Relaxed structures: Fm-3m HfN(100) on P63/mmc C(0001)

8 cells of HfN(100) on 15 of C(0001), with [010] along [7-5-20]; the film is strained by −0.1% and −3.8% in the plane and +0.8% along its normal. The learned potential PET-MAD placed the film on the substrate, for up to three pairs of terminations. DFT then relaxed up to 6 Å on each side of the interface, with the rest of the substrate held and the rest of the film rigid, and the same atoms of each slab alone.

The strained slab of Fm-3m HfN(100) alone (48 Hf and 48 N atoms), relaxed in r2SCAN+rVV10:
96
Lattice="-2.456 8.5078 0 -8.596 -2.1269 0 0 0 25.6" pbc="T T F"
N -8.301 -0.391 7.064
N -4.003 0.672 7.064
N -6.766 2.267 7.064
N -2.468 3.331 7.064
N -9.529 3.863 7.064
N -5.231 4.926 7.064
N -7.994 6.521 7.064
N -3.696 7.585 7.064
Hf -6.152 0.14 7.168
Hf -1.854 1.204 7.168
Hf -8.915 1.736 7.168
Hf -4.617 2.799 7.168
Hf -7.38 4.394 7.168
Hf -3.082 5.458 7.168
Hf -10.143 5.989 7.168
Hf -5.845 7.053 7.168
N -6.152 0.14 9.241
N -1.854 1.204 9.241
N -8.915 1.736 9.241
N -4.617 2.799 9.241
N -7.38 4.394 9.241
N -3.082 5.458 9.241
N -10.143 5.989 9.241
N -5.845 7.053 9.241
Hf -8.301 -0.391 9.469
Hf -4.003 0.672 9.469
Hf -6.766 2.267 9.469
Hf -2.468 3.33 9.469
Hf -9.529 3.862 9.469
Hf -5.231 4.926 9.469
Hf -7.994 6.521 9.469
Hf -3.696 7.585 9.469
Hf -6.152 0.139 11.59
Hf -1.854 1.202 11.59
Hf -8.915 1.734 11.59
Hf -4.617 2.798 11.59
Hf -7.38 4.393 11.59
Hf -3.082 5.456 11.59
Hf -10.143 5.988 11.59
Hf -5.845 7.051 11.59
N -8.301 -0.393 11.758
N -4.003 0.671 11.758
N -6.766 2.266 11.758
N -2.468 3.329 11.758
N -9.529 3.861 11.758
N -5.231 4.925 11.758
N -7.994 6.52 11.758
N -3.696 7.583 11.758
Hf -8.301 -0.394 13.931
N -6.152 0.138 13.931
Hf -4.003 0.669 13.931
N -1.854 1.201 13.931
N -8.915 1.733 13.931
Hf -6.766 2.264 13.931
N -4.617 2.796 13.931
Hf -2.468 3.328 13.931
Hf -9.529 3.86 13.931
N -7.38 4.391 13.931
Hf -5.231 4.923 13.931
N -3.082 5.455 13.931
N -10.143 5.987 13.931
Hf -7.994 6.518 13.931
N -5.845 7.05 13.931
Hf -3.696 7.582 13.931
N -8.301 -0.395 16.208
Hf -6.153 0.137 16.195
N -4.003 0.668 16.208
Hf -1.855 1.2 16.195
Hf -8.916 1.732 16.195
N -6.766 2.264 16.208
Hf -4.618 2.796 16.195
N -2.468 3.327 16.208
N -9.529 3.859 16.208
Hf -7.381 4.391 16.195
N -5.231 4.922 16.208
Hf -3.083 5.454 16.195
Hf -10.144 5.986 16.195
N -7.994 6.517 16.208
Hf -5.846 7.05 16.195
N -3.696 7.581 16.208
Hf -8.3 -0.394 18.368
Hf -4.002 0.67 18.368
Hf -6.765 2.265 18.368
Hf -2.467 3.328 18.368
Hf -9.528 3.86 18.368
Hf -5.23 4.923 18.368
Hf -7.993 6.519 18.368
Hf -3.695 7.582 18.368
N -6.15 0.137 18.587
N -1.852 1.2 18.587
N -8.913 1.732 18.587
N -4.615 2.795 18.587
N -7.378 4.391 18.587
N -3.08 5.454 18.587
N -10.141 5.986 18.587
N -5.843 7.049 18.587
